Relaxed point defects in Co6C13O12S2 (Cc)

Each is one defect in a periodic cell, named by the atoms that it adds and removes. Nearby atoms may have rearranged, and its site needn't be the most stable one. Unless it was free, the lattice is the bulk crystal's, which may come from another functional.

One O vacancy (C26Co12O23S4), relaxed in r2SCAN+rVV10:
65
Lattice="0 9.0893 0 -7.9141 -4.5446 -0.0124 0.9012 13.6339 13.8411" pbc="T T T"
Co -0.02 0.888 0.032
Co -1.648 2.699 0.054
C -1.079 8.56 0.118
O -1.748 7.639 0.164
C -3.133 1.778 0.281
O -4.099 1.187 0.446
C -0.112 2.359 1.206
O -4.062 7.587 1.887
C -5.177 7.804 2.006
Co -6.897 -0.979 2.156
C -6.862 0.794 2.222
O -6.81 1.935 2.253
C -1.897 4.467 2.268
Co -1.301 3.022 2.581
Co -7.405 5.769 2.573
C -5.839 4.961 2.857
O -4.864 4.393 3.047
C -0.567 9.036 3.098
C -2.726 2.132 3.185
O -3.637 1.545 3.537
O -1.275 8.21 3.457
S -7.643 7.372 4.04
S -4.076 7.121 5.172
O -0.105 6.149 5.531
C -1.173 6.104 5.933
O -2.996 12.172 5.995
O -6.282 3.93 6.101
C -2.956 4.212 6.178
O -1.042 9.682 6.392
C -5.843 4.919 6.465
Co -2.841 5.932 6.497
C -1.993 9.083 6.609
Co -5.147 6.469 6.931
Co -3.485 8.214 6.934
C -4.543 9.616 7.086
C -6.651 7.347 7.177
O -5.216 10.533 7.17
O 0.267 12.428 7.363
C -3.626 6.692 8.073
C -0.728 14.836 8.949
O 0.402 14.955 8.853
O -2.504 11.723 9.112
C -2.501 12.867 9.095
Co -2.468 14.631 9.07
Co -3.075 7.836 9.507
O -5.728 12.487 9.547
C -5.371 13.572 9.529
Co -4.76 15.216 9.505
C -1.52 8.662 9.582
O -0.527 9.228 9.641
C -6.185 7.008 10.074
C -4.096 9.126 10.12
O -7.107 7.578 10.436
O -4.776 9.933 10.559
S -3.18 15.347 10.979
S 0.311 15.648 12.134
O -3.62 12.059 12.446
O -1.853 18.767 12.744
C -4.681 12.088 12.867
O -6.464 15.107 12.975
C -6.438 13.977 13.158
C -1.431 17.843 13.262
Co -6.342 12.254 13.445
O -4.531 17.648 13.517
C -5.513 18.221 13.652
